Relaxed structures: Al3Pb on amorphous Al2O3

The learned potential PET-MAD made the oxide and the electrode by melting and quenching. DFT then relaxed the atoms toward forces of 0.1 eV/Å.

A periodic stack of oxide and electrode (Al104O87Pb15), relaxed in r2SCAN:
206
Lattice="10.5 0 0 0 10.5 0 0 0 27.6243" pbc="T T T"
O 8.102 8.855 0.005
Al 0.04 3.667 0.368
O 7.525 6.279 0.612
O 2.365 6.372 0.555
Al 0.717 6.711 0.702
O 9.64 2.215 1.008
O 1.818 3.545 1.037
O 4.595 4.904 1.137
O 4.98 2.003 1.177
O 7.085 3.749 1.222
Al 7.846 2.129 1.279
O 10.405 5.249 1.342
O 2.918 9.833 1.312
Al 5.45 0.166 1.462
O 7.211 0.485 1.513
Al 10.455 0.72 1.529
Al 7.754 9.307 1.729
Al 5.457 3.54 1.903
Al 3.298 5.834 1.891
O 0.676 8.069 1.921
O 5.996 8.866 1.861
O 1.372 1.357 2.259
Al 7.519 6.265 2.397
Al 2.3 8.607 2.385
O 9.384 10.121 2.592
O 3.566 7.447 2.668
O 8.322 7.843 2.65
Al 2.903 0.617 2.811
Al 1.893 3.185 2.777
O 4.647 0.254 3.051
O 8.166 2.266 3.133
Al 10.084 5.012 3.066
Al 5.213 7.912 3.144
O 8.366 4.954 3.218
O 5.999 6.334 3.249
Al 9.934 8.196 3.238
O 2.651 4.909 3.272
O 3.127 2.237 3.611
O 5.879 3.663 3.601
O 0.366 3.567 3.657
O 10.364 6.52 3.817
O 2.088 9.758 3.758
Al 8.608 0.791 3.971
Al 7.654 3.628 4.25
Al 5.453 0.051 4.62
O 7.156 0.257 4.677
O 10.265 0.921 4.721
Al 5.455 5.055 4.697
O 5.261 8.8 4.662
O 10.391 8.645 4.938
Al 2.906 5.406 5.052
Al 0.891 10.08 5.052
Al 0.071 2.632 5.193
O 4.358 6.423 5.186
Al 3.433 2.459 5.331
O 8.842 3.011 5.534
O 4.06 4.072 5.481
O 6.974 4.811 5.54
Al 0.115 6.914 5.516
O 4.196 0.844 5.714
O 1.633 6.211 5.828
O 1.751 2.844 5.856
Al 5.091 7.761 6.081
O 9.346 6.306 6.558
O 1.647 10.424 6.572
Al 7.578 5.893 6.828
O 6.565 7.265 6.752
O 4.017 8.712 7.115
Al 3.377 10.4 7.121
Al 9.032 2.956 7.407
Al 1.152 3.378 7.581
Pb 7.961 0.073 8.078
Al 0.784 0.802 8.08
Al 9.991 5.535 8.122
Pb 5.167 1.723 8.746
Al 1.964 5.832 8.898
Al 3.814 8.096 8.866
Pb 4.941 5.261 9.254
Al 7.879 4.503 9.432
Al 2.761 3.114 9.6
Al 2.856 0.053 9.758
Pb 8.231 7.368 9.871
Al 9.007 1.96 10.028
Al 10.262 9.839 10.033
Al 0.155 4.069 10.298
Al 5.404 9.705 10.427
Al 1.631 7.955 10.646
Al 1.163 1.588 11.198
Al 6.622 2.675 11.214
Al 7.896 10.347 11.28
Al 2.422 5.199 11.566
Al 4.431 7.085 11.641
Al 4.013 2.736 12.065
Al 3.314 9.647 12.318
Pb 10.03 6.663 12.577
Pb 6.911 5.756 12.692
Al 0.473 9.774 12.732
Al 5.673 0.393 12.958
Pb 0.354 3.546 13.268
Al 2.28 7.324 13.443
Al 2.282 1.214 13.719
Pb 7.868 2.23 13.895
Al 4.087 5.099 13.865
Al 5.367 8.232 13.949
Pb 8.166 9.258 14.063
Al 4.601 2.393 14.69
Al 10.394 1.06 15.089
Al 1.477 9.21 15.278
Al 4.134 10.204 15.306
Al 1.675 5.654 15.486
Pb 9.195 5.52 15.638
Al 6.19 6.117 15.738
Al 1.941 2.921 15.77
Al 3.732 7.455 16.035
Al 6.543 3.453 16.299
Al 4.038 4.579 16.68
Al 9.355 2.831 17.211
Al 0.371 7.53 17.334
Pb 6.426 9.706 17.291
Al 4.213 1.752 17.415
Pb 9.625 10.172 17.59
Al 8.209 7.216 17.811
Al 1.269 1.605 17.977
Pb 2.837 9.547 18.13
Al 2.383 6.176 18.259
Al 10.223 5.107 18.494
Pb 5.326 6.865 18.552
Pb 6.731 2.22 18.755
Al 2.731 3.568 18.811
Al 7.49 4.991 19.105
O 3.133 3.854 20.558
Al 3.203 5.688 20.716
O 7.61 5.133 20.933
O 4.277 8.748 20.937
Al 9.425 4.503 21.011
O 7.331 10.211 21.133
O 8.857 2.739 21.315
O 9.962 8.391 21.252
O 0.602 3.744 21.539
Al 5.767 9.341 21.542
O 2.143 6.948 21.614
O 6.795 7.795 21.559
Al 8.34 8.766 21.572
Al 7.742 1.397 21.741
O 4.628 5.739 21.839
Al 6.377 6.074 21.763
O 1.335 1.434 21.854
Al 2.294 3.076 21.895
Al 0.438 7.283 22.124
Al 10.269 2.153 22.247
O 10.025 5.766 22.294
Al 3.347 8.157 22.267
O 6.423 1.97 22.632
O 9.202 0.749 22.765
O 3.439 1.975 22.906
O 2.326 9.396 23.01
Al 2.278 0.651 23.077
O 2.401 4.553 23.134
O 5.272 9.916 23.099
Al 0.603 4.648 23.245
O 8.302 8.716 23.385
Al 5.029 2.283 23.538
O 6.826 6.011 23.549
Al 3.881 5.417 23.677
O 3.937 7.306 23.724
O 0.068 3.019 23.778
O 5.103 4.022 23.915
O 0.646 7.584 23.985
Al 8.992 10.183 24.123
Al 7.238 7.601 24.198
Al 6.674 4.518 24.522
Al 1.485 9.097 24.598
O 1.456 0.454 24.655
O 7.977 3.369 24.695
Al 5.87 10.221 24.657
O 10.437 5.188 24.882
O 7.535 0.191 24.963
O 5.21 1.359 25.108
Al 10.045 6.83 25.236
O 5.998 8.464 25.208
Al 9.814 3.511 25.305
O 10.111 9.42 25.27
O 3.751 5.751 25.503
Al 4.222 7.531 25.517
Al 7.831 1.811 25.562
O 8.233 7.089 25.589
O 9.552 1.617 25.688
O 2.892 8.851 25.903
Al 0.699 1.125 26.141
O 6.369 4.84 26.249
O 0.898 3.035 26.442
O 4.126 3.337 26.711
Al 5.222 1.849 26.912
O 9.179 4.17 26.931
Al 4.685 5.182 26.895
O 0.005 7.434 26.897
Al 9.718 9.053 26.939
O 2.406 1.121 26.952
O 5.211 7.054 27.027
Al 6.972 7.514 26.992
O 7.016 2.046 27.063
Al 2.527 2.868 27.188
Al 3.219 10.078 27.207
O 4.928 0.025 27.322
Al 7.617 4.683 27.467
O 0.137 10.412 27.589

A periodic stack of oxide and electrode (Al104O87Pb15), relaxed in r2SCAN:
206
Lattice="10.5 0 0 0 10.5 0 0 0 28.1081" pbc="T T T"
Al 3.34 5.937 0.222
O 9.505 4.45 0.334
Al 0.819 0.485 0.396
O 6.74 3.372 0.362
Al 6.325 1.699 0.637
O 3.968 4.173 0.554
O 6.743 5.837 0.565
O 4.544 1.359 0.725
O 2.189 9.852 0.882
Al 4.018 10.132 0.875
Al 3.338 2.62 1.004
O 1.592 5.963 0.988
Al 1.573 7.894 1.095
Al 7.878 4.6 1.189
Al 6.121 7.474 1.166
O 10.238 8.116 1.302
Al 0.114 5.206 1.492
O 4.445 6.716 1.539
O 5.43 9.358 1.632
O 0.129 1.11 1.896
O 6.775 1.28 2.281
O 9.197 6.008 2.265
O 7.074 7.573 2.646
O 8.57 9.652 2.586
O 2.787 2.359 2.671
O 0.695 4.067 2.687
Al 8.925 7.854 2.716
Al 6.79 10.011 2.694
Al 1.004 2.344 2.835
O 7.892 3.957 2.845
O 2.293 7.809 2.763
Al 3.67 6.581 3.154
Al 9.729 0.357 3.407
Al 7.151 2.536 3.642
O 3.126 4.973 3.669
Al 8.554 5.383 3.879
O 5.38 2.911 4.129
O 8.406 1.29 4.229
O 0.426 1.536 4.243
Al 3.537 3.132 4.184
Al 1.449 8.33 4.22
Al 1.31 4.901 4.284
O 6.296 9.448 4.258
O 8.902 7.229 4.407
Al 6.476 7.548 4.396
O 0.079 9.47 4.367
O 4.63 7.299 4.504
O 6.867 5.749 4.647
O 9.989 4.795 4.8
O 1.333 6.652 4.892
O 1.931 3.442 5.168
O 2.549 9.163 5.3
O 3.804 1.647 5.511
O 7.516 3.227 5.488
Al 0.906 2.127 5.81
Al 5.448 2.308 5.88
Al 3.803 8.038 5.934
Al 8.372 1.662 6.021
Al 6.321 9.756 5.99
Al 6.84 4.748 6.107
O 7.131 8.137 6.144
O 6.611 0.982 6.202
Al 8.705 7.325 6.191
Al 0.11 9.795 6.223
Al 3.195 0.174 6.351
O 1.388 0.568 6.515
O 9.882 2.699 6.537
Al 9.727 4.46 6.519
O 4.665 9.47 6.507
Al 1.235 6.799 6.73
O 10.338 8.025 6.693
O 9.125 0.12 6.751
O 5.398 3.915 6.791
O 8.345 5.592 6.769
O 2.892 7.114 7.052
O 0.589 5.259 7.327
Al 5.016 3.62 8.597
Al 8.863 0.247 8.67
Pb 4.263 0.878 9.093
Al 0.793 4.841 9.166
Al 7.221 2.134 9.367
Pb 6.677 7.474 9.449
Pb 3.527 5.995 9.516
Pb 1.132 10.131 9.607
Al 10.309 2.39 9.895
Al 2.542 2.923 10.044
Al 6.67 4.721 10.303
Al 9.126 5.757 10.377
Al 0.959 7.235 10.447
Al 9.089 8.674 10.508
Pb 3.876 8.743 11.218
Al 8.36 3.2 11.65
Pb 6.809 0.621 11.831
Al 0.424 4.135 12.237
Al 0.699 1.11 12.313
Pb 3.462 4.71 12.266
Al 7.236 7.449 12.335
Pb 3.708 1.475 12.547
Al 1.185 8.981 12.602
Al 9.998 6.807 12.896
Al 8.977 9.414 13.169
Pb 6.503 4.68 13.363
Al 8.94 1.603 13.717
Al 1.585 5.627 14.375
Al 1.318 2.747 14.575
Al 9.366 4.425 14.551
Al 6.292 8.638 14.563
Al 6.077 0.93 14.834
Pb 3.257 8.612 14.758
Al 3.762 4.093 15.103
Al 0.218 8.475 15.202
Al 8.325 7.092 15.309
Al 3.326 1.15 15.547
Al 0.386 0.579 15.815
Al 5.619 6.118 15.929
Al 8.059 2.242 16.12
Al 8.281 9.828 16.114
Al 0.198 6.058 16.602
Al 5.417 2.889 16.827
Al 2.982 6.176 16.806
Al 10.433 3.286 16.988
Al 7.922 5.152 17.104
Al 2.609 3.298 17.556
Pb 4.872 10.275 17.986
Al 9.153 7.824 18.066
Al 9.58 0.891 18.243
Pb 1.772 10.435 18.387
Al 5.122 5.356 18.608
Al 1.218 7.417 18.76
Al 3.951 7.7 19.106
Pb 7.761 3.104 19.233
Al 9.925 5.371 19.257
Pb 7.564 9.843 19.298
Al 0.826 2.892 19.506
Al 7.282 6.644 19.467
Pb 4.493 2.523 19.573
Al 2.458 5.165 19.572
Al 0.115 0.438 20.798
O 3.938 8.275 20.919
O 0.675 2.177 21.206
O 7.045 6.963 21.284
O 0.936 9.367 21.331
O 2.389 5.002 21.4
Al 5.349 7.475 21.722
O 6.525 2.992 21.802
Al 0.935 6.002 21.833
Al 2.511 8.834 21.869
O 4.921 5.744 22.126
O 9.531 0.084 22.159
O 9.976 7 22.164
Al 6.199 4.553 22.423
Al 10.012 8.867 22.516
Al 8.259 6.759 22.555
O 2.084 7.272 22.645
Al 3.545 4.647 22.712
Al 1 2.847 22.813
O 7.304 0.425 23
O 5.614 8.68 22.999
O 2.739 3.029 23.115
Al 6.423 1.891 23.163
O 0.525 4.598 23.204
O 2.879 9.964 23.247
O 7.539 5.315 23.372
O 8.38 8.301 23.38
Al 8.96 1.028 23.651
O 5.068 3.791 23.743
O 4.953 1.052 23.891
O 0.278 1.558 23.864
Al 7.199 9.455 23.932
O 0.369 9.188 24.027
Al 4.553 9.67 24.047
O 7.863 2.582 24.162
Al 3.792 2.272 24.326
O 3.36 5.5 24.314
Al 2.613 7.054 24.291
Al 1.475 0.082 24.391
Al 7.731 4.226 24.823
Al 0.415 5.112 24.891
O 3.622 8.289 25.032
O 1.067 6.743 25.127
O 8.617 10.487 25.115
O 2.475 1.32 25.218
O 6.043 9.489 25.28
Al 4.617 4.741 25.373
O 9.268 4.759 25.526
Al 0.273 8.327 25.557
O 3.794 3.231 25.893
O 6.362 4.493 25.951
O 1.516 9.555 26.123
O 1.055 3.974 26.175
Al 2.205 2.625 26.383
O 9.576 7.786 26.614
Al 3.046 8.805 26.613
Al 8.695 0.706 26.699
O 9.497 2.171 26.844
Al 9.892 3.778 26.879
O 4.451 5.758 26.894
Al 6.211 9.592 26.999
O 4.444 9.605 27.34
O 7.019 0.641 27.47
Al 5.718 4.696 27.711
O 2.636 7.581 27.77
O 9.785 10.265 27.799
O 1.932 1.992 28.047
O 7.236 8.48 28.033
Al 9.121 8.606 28.021

A periodic stack of oxide and electrode (Al104O87Pb15), relaxed in r2SCAN:
206
Lattice="10.5 0 0 0 10.5 0 0 0 28.1154" pbc="T T T"
O 4.497 5.12 0.048
O 5.215 2.162 0.175
O 0.166 7.199 0.22
O 7.349 3.952 0.325
O 6.388 10.175 0.309
Al 6.326 8.449 0.356
Al 5.661 3.863 0.542
O 0.88 1.469 0.662
O 8.006 7.951 0.818
Al 1.114 3.233 0.897
Al 3.005 5.079 1.038
O 4.847 8.044 1.162
O 0.906 9.408 1.232
Al 6.227 1.073 1.256
Al 8.454 3.4 1.523
O 2.73 3.439 1.722
O 10.186 3.768 1.764
O 2.192 6.435 1.844
O 7.874 1.671 1.852
Al 0.775 7.669 1.938
Al 1.241 0.414 2.094
O 5.328 3.83 2.318
O 6.591 6.651 2.641
O 9.754 6.813 2.64
O 5.186 1.197 2.711
Al 8.143 7.595 2.653
O 2.757 0.831 2.832
Al 3.886 2.584 2.786
Al 5.005 7.482 2.765
O 8.163 4.419 2.934
Al 8.606 0.568 3.025
Al 6.494 4.931 3.118
O 8.023 9.397 3.056
O 10.367 0.62 3.166
Al 9.858 5.099 3.325
O 4.188 6.101 3.522
Al 4.15 0.059 3.614
Al 2.41 6.343 3.676
O 1.483 7.948 3.699
O 4.69 8.885 3.841
O 1.087 5.166 3.885
O 3.334 3.012 4.443
O 7.984 7.437 4.654
O 8.439 0.832 4.808
O 6.346 4.956 4.833
Al 8.116 9.169 4.869
Al 10.394 0.55 5.002
O 9.563 5.051 5.154
Al 0.884 8.597 5.243
O 9.807 9.349 5.228
O 4.238 0.503 5.315
O 0.268 2.247 5.296
Al 4.442 5.644 5.443
O 2.714 6.08 5.481
O 1.52 10.254 5.496
Al 1.885 2.947 5.606
Al 5.103 8.857 5.649
Al 0.915 5.702 5.694
Al 7.116 6.377 5.716
O 6.678 9.708 5.746
O 6.133 2.247 5.82
O 5.465 7.114 5.83
Al 4.379 2.397 5.858
Al 9.824 3.589 6.093
Al 7.266 0.954 6.232
Al 6.597 3.903 6.415
O 0.607 7.322 6.447
O 4.704 4.154 6.454
Al 2.905 0.131 6.6
O 1.013 4.181 6.561
O 2.836 1.969 6.71
O 3.691 8.952 6.7
O 8.34 2.904 6.753
O 7.309 5.372 7.097
Al 0.485 7.965 8.22
Al 3.452 8.419 8.434
Al 8.677 2.341 8.534
Al 6.948 0.192 8.766
Al 9.674 10.401 8.778
Al 1.749 10.264 9.215
Pb 1.127 2.648 9.312
Pb 2.32 5.719 9.309
Al 4.31 0.639 9.424
Pb 5.697 5.899 9.351
Pb 8.764 5.068 9.555
Al 8.37 8.254 9.615
Al 3.976 3.286 9.939
Al 6.538 2.595 10.041
Al 5.634 8.72 10.02
Al 0.11 6.951 10.689
Al 8.348 0.538 11.177
Al 3.128 9.214 11.365
Al 0.092 9.511 11.558
Al 5.476 4.287 12.081
Al 8.261 3.194 12.186
Al 2.684 4.103 12.248
Al 5.282 7.112 12.167
Al 10.481 4.762 12.297
Pb 5.417 0.452 12.425
Pb 0.665 1.848 12.369
Al 2.337 6.818 12.355
Al 7.694 8.731 12.589
Al 7.729 5.831 13.133
Al 10.151 7.399 13.292
Al 4.059 5.561 14.213
Al 8.358 1.415 14.316
Al 6.509 3.35 14.286
Pb 3.255 2.205 14.602
Al 5.997 7.733 14.649
Pb 3.58 9.52 14.873
Al 1.693 7.054 15.031
Al 10.071 5.213 15.121
Pb 0.287 9.903 15.063
Al 0.274 2.515 15.444
Al 7.899 9.453 15.387
Al 2.189 4.581 15.915
Al 7.467 5.764 15.93
Al 6.099 1.174 16.022
Al 8.301 3.165 16.411
Al 5.245 3.901 16.538
Al 4.781 6.569 16.909
Al 5.772 9.113 17.059
Pb 9.38 8.13 17.794
Al 3.19 9.781 17.933
Al 3.556 1.995 17.951
Pb 1.97 7.03 18.046
Pb 0.632 0.558 18.087
Al 7.939 0.225 18.168
Pb 1.236 3.852 18.51
Al 7.718 4.817 18.459
Al 6.393 2.433 18.594
Al 9.136 2.665 19.086
Al 5.38 0.109 19.228
Pb 4.574 4.662 19.242
Pb 6.698 7.375 19.249
O 9.203 2.555 20.888
O 3.558 7.489 21.035
O 5.426 10.148 21.049
O 1.818 4.738 21.483
Al 2.403 6.335 21.558
O 0.792 7.255 21.584
Al 4.33 8.87 21.724
O 2.815 9.876 21.876
Al 6.536 0.681 21.999
Al 9.983 1.349 21.959
O 1.214 1.921 22.041
O 6.574 2.512 22.037
O 8.374 5.204 21.975
O 0.043 10.097 21.982
O 8.219 0.326 22.138
Al 1.316 8.91 22.056
Al 8.289 3.345 22.221
Al 9.647 6.519 22.168
O 3.634 2.475 22.305
Al 2.633 0.974 22.528
Al 2.038 3.42 22.481
O 8.653 7.867 22.54
Al 5.141 3.341 22.682
O 5.311 5.128 22.761
Al 9.064 9.48 22.832
Al 7.047 5.452 23.193
O 9.447 2.414 23.352
O 2.842 6.375 23.379
O 4.851 8.354 23.375
O 5.834 0.38 23.612
O 10.312 6.017 23.739
Al 4.609 6.548 23.848
O 1.276 8.58 23.838
O 7.577 3.953 23.951
O 2.176 0.66 24.235
Al 1.363 6.852 24.184
O 2.181 3.51 24.321
O 6.508 6.602 24.38
O 5.083 3.018 24.5
O 9.585 9.963 24.5
Al 5.307 9.501 24.804
Al 6.037 1.578 24.901
Al 8.729 2.954 24.873
Al 0.874 9.993 24.913
Al 1.816 2.035 25.335
Al 3.715 3.867 25.281
Al 9.851 5.671 25.437
O 7.081 9.188 25.43
O 7.756 1.526 25.496
O 4.228 5.564 25.468
Al 7.199 7.436 25.716
O 0.995 6.267 25.806
Al 8.435 10.339 25.802
O 5.057 0.545 25.907
O 9.606 4.038 25.868
O 4.293 8.45 25.893
O 0.572 1.075 26.101
O 8.849 7.018 26.206
O 3.166 2.558 26.426
O 1.345 9.189 26.444
Al 4.518 6.582 26.953
Al 3.006 8.907 27.009
O 6.185 7.196 27.13
Al 4.127 1.225 27.22
O 9.387 9.778 27.243
Al 1.382 6.331 27.472
O 2.919 7.17 27.518
Al 0.691 10.486 27.613
Al 9.267 8.027 27.714
O 3.058 10.488 27.775
O 1.638 4.669 28.013

A periodic stack of oxide and electrode (Al104O87Pb15), relaxed in r2SCAN:
206
Lattice="10.5 0 0 0 10.5 0 0 0 28.9227" pbc="T T T"
O 8.185 10.175 0.041
Al 3.929 1.778 0.238
O 4.818 3.31 0.188
O 5.893 8.022 0.412
O 5.289 0.464 0.541
Al 9.488 5.856 0.496
Al 2.276 6.057 0.453
Al 4.654 9.32 0.655
Al 10.028 10.171 0.716
Al 6.435 3.714 0.765
O 8.882 4.155 0.771
Al 6.989 0.539 0.989
O 10.048 1.389 1.024
O 7.348 2.24 1.036
O 0.63 5.603 0.979
O 1.396 10.124 0.961
O 8.395 6.994 1.054
O 2.483 7.668 1.184
Al 1.427 1.395 1.522
O 6.004 5.289 1.629
Al 6.793 6.932 1.582
Al 9.103 2.665 1.823
O 3.263 1.801 2.042
O 2.776 5.068 2.017
O 9.69 9.243 2.155
O 4.213 9.416 2.37
O 0.578 3.028 2.494
Al 1.076 4.744 2.525
Al 4.431 5.249 2.55
O 7.005 10.197 2.603
Al 3.128 8.064 2.774
O 4.436 6.884 3.217
O 7.081 7.608 3.223
Al 8.247 8.992 3.161
O 1.032 0.643 3.308
O 8.347 2.587 3.375
Al 0.413 9.502 3.446
Al 3.902 2.447 3.547
Al 5.407 10.167 3.54
O 4.805 4.01 3.731
O 1.739 8.357 3.811
O 5.352 1.416 3.898
O 0.248 5.273 3.906
Al 0.891 2.195 4.103
Al 7.101 1.971 4.411
Al 5.721 7.433 4.408
O 2.452 2.995 4.489
O 9.454 9.079 4.487
O 5.309 9.027 4.804
O 7.747 0.686 5.349
O 6.066 6.03 5.433
O 2.583 6.15 5.374
Al 5.39 4.359 5.458
Al 1.796 7.676 5.546
O 0.05 1.876 5.569
O 6.754 3.247 5.631
Al 10.394 5.47 5.573
Al 2.581 4.452 5.763
O 0.118 7.18 6.018
O 8.759 5.094 6.138
Al 9.152 0.972 6.241
Al 9.392 8.477 6.158
O 1.99 9.144 6.404
O 4.073 4.016 6.452
O 0.935 4.26 6.47
Al 7.408 6.2 6.646
O 7.888 7.811 6.6
Al 7.931 3.693 6.884
O 9.89 10.011 6.941
Al 0.401 2.73 7.217
O 9.063 2.453 7.369
Al 1.117 10.077 7.544
O 1.442 1.35 7.737
O 6.909 4.875 7.792
Pb 5.095 8.513 8.938
Al 2.036 1.642 9.45
Al 6.353 4.667 9.531
Pb 7.552 0.286 9.553
Pb 10.109 6.535 9.564
Al 2.302 8.861 9.614
Al 1.107 4.034 10.062
Al 10.267 9.635 10.113
Al 3.857 3.599 10.305
Al 2.984 6.258 10.303
Al 4.245 0.498 10.401
Al 10.115 1.783 10.755
Al 8.665 4.047 10.81
Al 6.199 2.406 10.947
Al 7.971 8.23 10.964
Al 5.797 6.643 11.113
Al 1.774 0.132 11.791
Al 3.894 8.504 11.847
Al 1.145 7.851 11.915
Al 7.664 0.283 12.505
Al 9.662 6.03 12.494
Al 0.743 3.683 12.729
Pb 4.411 3.31 13.289
Al 6.31 8.55 13.429
Al 9.31 8.769 13.367
Al 10.298 1.188 13.486
Pb 7.681 3.203 13.746
Pb 4.341 0.213 13.753
Pb 4.428 6.363 13.852
Al 1.465 9.559 14.295
Pb 1.244 6.22 14.592
Pb 7.899 6.416 14.727
Al 1.962 2.54 14.786
Al 8.193 0.257 15.11
Al 10.101 3.749 15.417
Al 9.879 8.782 15.951
Al 0.172 0.969 16.198
Al 6.178 1.567 16.314
Al 4.075 2.982 16.502
Pb 5.829 8.989 16.653
Pb 4.862 5.762 16.954
Al 9.696 6.289 17.047
Al 8.579 2.332 17.192
Pb 2.661 9.358 17.211
Al 4.553 0.985 18.431
Al 10.457 4.048 18.371
Al 2.274 2.682 18.482
Al 6.23 3.347 18.519
Al 9.676 8.715 18.62
Al 7.587 0.148 18.825
Pb 2.169 6.185 18.827
Al 7.171 7.917 18.923
Al 0.057 0.912 18.958
Al 8.361 5.489 19.313
Al 5.605 5.908 19.704
Al 8.635 2.625 19.845
Al 1.427 9.04 19.941
Al 3.99 3.873 20.105
Pb 4.726 8.94 20.161
Al 2.555 0.872 20.398
O 9.092 5.897 20.893
Pb 6.079 1.472 20.987
Al 10.048 7.278 21.445
Al 10.128 4.523 21.523
O 0.872 8.523 21.624
O 3.613 4.102 21.872
O 0.659 3.076 22.134
O 0.715 5.89 22.05
O 2.708 1.283 22.193
Al 5.071 5.28 22.387
O 8.857 8.129 22.52
O 8.956 0.856 22.602
O 6.676 6.228 22.566
Al 2.449 3.003 22.697
Al 9.689 2.371 22.904
O 8.881 4.018 22.862
Al 2.104 5.856 23.134
O 3.826 6.407 23.126
Al 1.459 8.861 23.221
Al 9.077 9.778 23.22
O 3.124 9.393 23.353
Al 3.804 0.617 23.475
Al 7.547 4.982 23.486
Al 7.338 7.618 23.531
O 5.977 4.12 23.67
O 2.059 4.271 23.937
O 0.213 9.78 24.039
O 1.685 7.321 24.121
Al 3.934 7.927 24.122
O 5.685 8.16 24.127
O 3.801 2.386 24.166
O 7.759 9.369 24.336
O 9.949 2.336 24.667
O 8.046 6.287 24.687
Al 5.494 2.842 24.848
O 4.726 0.113 24.932
Al 6.177 9.62 25.036
O 6.967 1.982 25.339
Al 2.997 3.98 25.428
O 0.019 5.381 25.608
Al 8.629 1.712 25.746
Al 0.109 3.62 25.728
Al 1.235 6.71 25.843
Al 0.229 9.715 25.817
O 2.757 5.707 25.878
O 10.366 7.93 25.934
O 3.569 8.258 25.864
Al 9.088 6.629 26.121
O 4.63 3.788 26.154
O 9.2 0.082 26.319
O 1.707 3.016 26.263
O 1.657 0 26.446
Al 4.026 9.947 26.632
O 5.837 9.372 26.795
O 9.27 2.998 26.872
O 5.356 6.445 27.029
Al 3.563 6.827 27.019
O 7.966 7.868 27.027
Al 2.146 1.536 27.17
O 3.86 1.132 27.345
Al 6.287 7.817 27.534
Al 8.772 9.326 27.555
Al 5.02 4.644 27.679
O 9.182 5.678 27.676
O 1.809 7.191 27.696
Al 8.483 4.096 27.928
O 6.777 4.311 28.028
O 10.407 9.101 28.238
O 3.51 9.158 28.258
O 3.609 5.541 28.385
Al 1.757 8.777 28.735
O 2.083 2.013 28.854
